Tetragonal NaLaAsI from first principles

The formula and the starting structure were drawn at random, so another structure may well be more stable.

How was it computed?
We optimised the atoms and lattice with plane-wave PBE in VASP, keeping the symmetry. For comparison we relaxed it with the machine-learned potential PET-OMat-S and r2SCAN (VASP).

Computing times, on virtual CPUs of a shared server
Method | k-points | One run
PBE (VASP) | 7×7×4 | not given
r2SCAN (VASP) | 7×7×4 | not given
HSE06 (VASP) | 4×4×3 | not given
G0W0@PBE (ABINIT) | 3×3×2 | 11 min on 8 CPUs
PET-OMat-S | n/a | under 1 s on 1 CPU
One run is the wall time to compute the 4-atom cell from scratch, at fixed geometry with those k-points, plus any analysis of its bands, orbitals and charges, which differs between methods.

Spin-orbit coupling is left out of the properties listed below, though the crystal holds I. The formation energy's elemental references include the I2 molecule.

Where are the atoms?
The crystal is tetragonal, P4/mmm (No. 123), with a = 4.360 Å, c = 6.657 Å. Its sites are Na 1d (1/2, 1/2, 1/2); As 1c (1/2, 1/2, 0); I 1b (0, 0, 1/2); La 1a (0, 0, 0). Na has 2 As at 3.33 and 4 I at 3.08 Å; La has 4 As at 3.08 and 2 I at 3.33 Å.

What is known of its stability?
At 0 K, PBE finds no imaginary vibration at the zone centre, though PET-OMat-S finds it unstable, with imaginary vibration at the zone centre (down to 28i cm⁻¹).

What does the calculation predict?
Band gap (eV): PBE gives 0.27, r2SCAN gives 0.51
Formation energy (eV/atom): PBE gives −1.269, PET-OMat-S gives −1.259
Volume per atom (Å³): PBE gives 31.64, PET-OMat-S gives 31.70, r2SCAN gives 31.43
Bulk modulus (GPa): PBE gives 38, PET-OMat-S gives 38, r2SCAN gives 43
Harmonic-mean electron mass (m_e): r2SCAN gives 0.203
Shear modulus (GPa): PBE gives 22, PET-OMat-S gives 21, r2SCAN gives 26

The PBE gap is so narrow that the bands may be crossed or inverted. Local-orbital PBE+D3 in the program CP2K disagrees on the band gap, giving 0.00 eV. The hybrid PBE0@PBE in the program GPAW has no result, as it didn't converge within the allowed steps.